Relaxed structures from a DFT study of ZnCl2 adsorbed on Ru(0001)

They can include metastable forms and reference structures, such as a clean host or a free molecule. Learned potentials proposed many of the starting structures, and made any amorphous part.

A slab (Cl2Ru64Zn), relaxed in rev-vdW-DF2 with the first 32 atoms held:
67
Lattice="10.8425 0 0 -5.4212 9.3898 0 0 0 25" pbc="T T F"
Ru 0 1.565 6
Ru 2.711 1.565 6
Ru 5.421 1.565 6
Ru 8.132 1.565 6
Ru -1.355 3.912 6
Ru 1.355 3.912 6
Ru 4.066 3.912 6
Ru 6.777 3.912 6
Ru -2.711 6.26 6
Ru 0 6.26 6
Ru 2.711 6.26 6
Ru 5.421 6.26 6
Ru -4.066 8.607 6
Ru -1.355 8.607 6
Ru 1.355 8.607 6
Ru 4.066 8.607 6
Ru 1.355 0.783 8.138
Ru 4.066 0.783 8.138
Ru 6.777 0.783 8.138
Ru 9.487 0.783 8.138
Ru 0 3.13 8.138
Ru 2.711 3.13 8.138
Ru 5.421 3.13 8.138
Ru 8.132 3.13 8.138
Ru -1.355 5.477 8.138
Ru 1.355 5.477 8.138
Ru 4.066 5.477 8.138
Ru 6.777 5.477 8.138
Ru -2.711 7.825 8.138
Ru 0 7.825 8.138
Ru 2.711 7.825 8.138
Ru 5.421 7.825 8.138
Ru 0.011 1.557 10.27
Ru 2.709 1.558 10.273
Ru 5.428 1.562 10.255
Ru 8.136 1.553 10.27
Ru -1.347 3.914 10.264
Ru 1.366 3.911 10.274
Ru 4.078 3.902 10.274
Ru 6.772 3.912 10.28
Ru -2.696 6.258 10.262
Ru 0.007 6.255 10.272
Ru 2.708 6.261 10.264
Ru 5.431 6.263 10.267
Ru -4.065 8.605 10.265
Ru -1.354 8.604 10.275
Ru 1.366 8.601 10.272
Ru 4.073 8.597 10.273
Ru 1.375 0.754 12.323
Ru 6.764 0.76 12.339
Ru 9.5 0.775 12.34
Ru 0.007 3.125 12.342
Ru 2.698 3.143 12.322
Ru 8.16 3.142 12.327
Ru -1.351 5.513 12.325
Ru 1.369 5.483 12.327
Ru 4.014 5.492 12.331
Ru 6.83 5.512 12.331
Ru -2.716 7.821 12.327
Ru 0.001 7.78 12.32
Ru 2.715 7.809 12.322
Ru 5.428 7.815 12.338
Ru 4.054 0.78 12.354
Ru 5.414 3.101 12.376
Cl 5.444 1.434 14.293
Cl -1.356 2.351 14.266
Zn 5.43 5.037 14.393

A slab (Cl2Ru64Zn), relaxed in rev-vdW-DF2 with the first 32 atoms held:
67
Lattice="10.8425 0 0 -5.4212 9.3898 0 0 0 25" pbc="T T F"
Ru 0 1.565 6
Ru 2.711 1.565 6
Ru 5.421 1.565 6
Ru 8.132 1.565 6
Ru -1.355 3.912 6
Ru 1.355 3.912 6
Ru 4.066 3.912 6
Ru 6.777 3.912 6
Ru -2.711 6.26 6
Ru 0 6.26 6
Ru 2.711 6.26 6
Ru 5.421 6.26 6
Ru -4.066 8.607 6
Ru -1.355 8.607 6
Ru 1.355 8.607 6
Ru 4.066 8.607 6
Ru 1.355 0.783 8.138
Ru 4.066 0.783 8.138
Ru 6.777 0.783 8.138
Ru 9.487 0.783 8.138
Ru 0 3.13 8.138
Ru 2.711 3.13 8.138
Ru 5.421 3.13 8.138
Ru 8.132 3.13 8.138
Ru -1.355 5.477 8.138
Ru 1.355 5.477 8.138
Ru 4.066 5.477 8.138
Ru 6.777 5.477 8.138
Ru -2.711 7.825 8.138
Ru 0 7.825 8.138
Ru 2.711 7.825 8.138
Ru 5.421 7.825 8.138
Ru 6.781 3.911 10.245
Ru 0.014 1.565 10.261
Ru 2.716 1.56 10.274
Ru 5.415 1.564 10.265
Ru 8.143 1.562 10.27
Ru -1.347 3.905 10.273
Ru 1.362 3.907 10.276
Ru 4.07 3.903 10.278
Ru 2.716 6.247 10.259
Ru -2.708 6.262 10.274
Ru 0.007 6.255 10.269
Ru 5.432 6.26 10.272
Ru -4.057 8.607 10.266
Ru -1.352 8.603 10.274
Ru 1.362 8.606 10.266
Ru 4.073 8.605 10.271
Ru 6.766 0.748 12.326
Ru 1.353 0.781 12.337
Ru 4.064 0.771 12.331
Ru 9.513 0.779 12.333
Ru 0.012 3.123 12.329
Ru 2.701 3.124 12.332
Ru -1.32 5.496 12.32
Ru 1.36 5.476 12.33
Ru 4.038 5.498 12.32
Ru -2.708 7.834 12.329
Ru 0.006 7.825 12.332
Ru 2.716 7.809 12.336
Ru 5.419 7.834 12.332
Ru 5.423 3.122 12.354
Ru 8.136 3.124 12.353
Ru 6.78 5.485 12.354
Cl 6.776 3.928 14.258
Zn 2.716 9.348 14.484
Cl 8.104 0.153 16.595

A slab (Cl2Ru64Zn), relaxed in rev-vdW-DF2 with the first 32 atoms held:
67
Lattice="10.8425 0 0 -5.4212 9.3898 0 0 0 25" pbc="T T F"
Ru 0 1.565 6
Ru 2.711 1.565 6
Ru 5.421 1.565 6
Ru 8.132 1.565 6
Ru -1.355 3.912 6
Ru 1.355 3.912 6
Ru 4.066 3.912 6
Ru 6.777 3.912 6
Ru -2.711 6.26 6
Ru 0 6.26 6
Ru 2.711 6.26 6
Ru 5.421 6.26 6
Ru -4.066 8.607 6
Ru -1.355 8.607 6
Ru 1.355 8.607 6
Ru 4.066 8.607 6
Ru 1.355 0.783 8.138
Ru 4.066 0.783 8.138
Ru 6.777 0.783 8.138
Ru 9.487 0.783 8.138
Ru 0 3.13 8.138
Ru 2.711 3.13 8.138
Ru 5.421 3.13 8.138
Ru 8.132 3.13 8.138
Ru -1.355 5.477 8.138
Ru 1.355 5.477 8.138
Ru 4.066 5.477 8.138
Ru 6.777 5.477 8.138
Ru -2.711 7.825 8.138
Ru 0 7.825 8.138
Ru 2.711 7.825 8.138
Ru 5.421 7.825 8.138
Ru 0.005 1.565 10.271
Ru 2.721 1.559 10.27
Ru 5.426 1.557 10.271
Ru 8.133 1.567 10.266
Ru -1.354 3.902 10.269
Ru 1.358 3.91 10.264
Ru 4.076 3.911 10.278
Ru 6.784 3.912 10.263
Ru 0.01 6.25 10.267
Ru -2.711 6.256 10.269
Ru 2.719 6.255 10.251
Ru 5.431 6.253 10.277
Ru -4.064 8.604 10.27
Ru -1.353 8.612 10.268
Ru 1.365 8.613 10.281
Ru 4.07 8.601 10.27
Ru 9.496 0.736 12.339
Ru 1.346 0.794 12.326
Ru 4.069 0.823 12.329
Ru 6.784 0.81 12.332
Ru 0.045 3.135 12.338
Ru 2.712 3.086 12.319
Ru 5.429 3.113 12.327
Ru 8.084 3.147 12.347
Ru -1.362 5.475 12.337
Ru 1.378 5.461 12.337
Ru 6.76 5.452 12.325
Ru -2.715 7.821 12.347
Ru -0.022 7.84 12.323
Ru 2.721 7.824 12.345
Ru 5.447 7.846 12.318
Ru 4.079 5.479 12.356
Cl 2.7 6.252 14.27
Cl -1.35 7.061 14.267
Zn 9.489 2.336 14.37

A slab (Cl2Ru64Zn), relaxed in rev-vdW-DF2 with the first 32 atoms held:
67
Lattice="10.8425 0 0 -5.4212 9.3898 0 0 0 25" pbc="T T F"
Ru 0 1.565 6
Ru 2.711 1.565 6
Ru 5.421 1.565 6
Ru 8.132 1.565 6
Ru -1.355 3.912 6
Ru 1.355 3.912 6
Ru 4.066 3.912 6
Ru 6.777 3.912 6
Ru -2.711 6.26 6
Ru 0 6.26 6
Ru 2.711 6.26 6
Ru 5.421 6.26 6
Ru -4.066 8.607 6
Ru -1.355 8.607 6
Ru 1.355 8.607 6
Ru 4.066 8.607 6
Ru 1.355 0.783 8.138
Ru 4.066 0.783 8.138
Ru 6.777 0.783 8.138
Ru 9.487 0.783 8.138
Ru 0 3.13 8.138
Ru 2.711 3.13 8.138
Ru 5.421 3.13 8.138
Ru 8.132 3.13 8.138
Ru -1.355 5.477 8.138
Ru 1.355 5.477 8.138
Ru 4.066 5.477 8.138
Ru 6.777 5.477 8.138
Ru -2.711 7.825 8.138
Ru 0 7.825 8.138
Ru 2.711 7.825 8.138
Ru 5.421 7.825 8.138
Ru 0.007 1.553 10.261
Ru 2.713 1.558 10.263
Ru 5.433 1.564 10.274
Ru 8.139 1.558 10.269
Ru -1.354 3.911 10.258
Ru 1.364 3.912 10.273
Ru 4.076 3.903 10.267
Ru 6.78 3.912 10.271
Ru -2.708 6.258 10.277
Ru 0.007 6.259 10.259
Ru 2.713 6.257 10.262
Ru 5.436 6.255 10.271
Ru -4.053 8.607 10.279
Ru -1.349 8.598 10.275
Ru 1.353 8.609 10.27
Ru 4.072 8.609 10.268
Ru 1.365 0.794 12.334
Ru 4.068 0.783 12.329
Ru 6.771 0.793 12.329
Ru 9.494 0.822 12.329
Ru -0.012 3.122 12.335
Ru 2.72 3.114 12.336
Ru 5.426 3.117 12.33
Ru 8.139 3.13 12.329
Ru -1.352 5.478 12.334
Ru 1.325 5.459 12.337
Ru 4.074 5.477 12.342
Ru 6.811 5.454 12.332
Ru -2.694 7.823 12.332
Ru -0.008 7.82 12.328
Ru 2.712 7.823 12.345
Ru 5.424 7.824 12.347
Cl 4.063 7.054 14.257
Zn 1.323 3.834 14.49
Cl 1.438 3.966 16.603

A slab (Cl2Ru64Zn), relaxed in rev-vdW-DF2 with the first 32 atoms held:
67
Lattice="10.8425 0 0 -5.4212 9.3898 0 0 0 25" pbc="T T F"
Ru 0 1.565 6
Ru 2.711 1.565 6
Ru 5.421 1.565 6
Ru 8.132 1.565 6
Ru -1.355 3.912 6
Ru 1.355 3.912 6
Ru 4.066 3.912 6
Ru 6.777 3.912 6
Ru -2.711 6.26 6
Ru 0 6.26 6
Ru 2.711 6.26 6
Ru 5.421 6.26 6
Ru -4.066 8.607 6
Ru -1.355 8.607 6
Ru 1.355 8.607 6
Ru 4.066 8.607 6
Ru 1.355 0.783 8.138
Ru 4.066 0.783 8.138
Ru 6.777 0.783 8.138
Ru 9.487 0.783 8.138
Ru 0 3.13 8.138
Ru 2.711 3.13 8.138
Ru 5.421 3.13 8.138
Ru 8.132 3.13 8.138
Ru -1.355 5.477 8.138
Ru 1.355 5.477 8.138
Ru 4.066 5.477 8.138
Ru 6.777 5.477 8.138
Ru -2.711 7.825 8.138
Ru 0 7.825 8.138
Ru 2.711 7.825 8.138
Ru 5.421 7.825 8.138
Ru -1.359 3.914 10.241
Ru -4.061 8.592 10.242
Ru 0.005 1.561 10.266
Ru 2.718 1.566 10.267
Ru 5.434 1.561 10.273
Ru 8.142 1.559 10.278
Ru 1.367 3.91 10.267
Ru 4.072 3.909 10.278
Ru 6.777 3.907 10.282
Ru -2.703 6.256 10.266
Ru 0.007 6.258 10.273
Ru 2.721 6.261 10.273
Ru 5.423 6.252 10.28
Ru -1.347 8.604 10.274
Ru 1.365 8.605 10.27
Ru 4.072 8.608 10.277
Ru 1.394 0.733 12.296
Ru 4.074 0.755 12.332
Ru 6.759 0.786 12.334
Ru 5.448 3.13 12.332
Ru 8.125 3.143 12.33
Ru -0.016 3.185 12.297
Ru -1.348 5.462 12.328
Ru 1.339 5.495 12.331
Ru 4.085 5.496 12.334
Ru 6.784 5.479 12.333
Ru -2.716 7.835 12.328
Ru 0.009 7.829 12.334
Ru 2.707 7.801 12.334
Ru 5.434 7.804 12.329
Ru 9.494 0.784 12.399
Ru 2.71 3.124 12.389
Zn 0.641 1.932 14.447
Cl 9.488 0.776 14.918
Cl 2.668 3.086 14.897
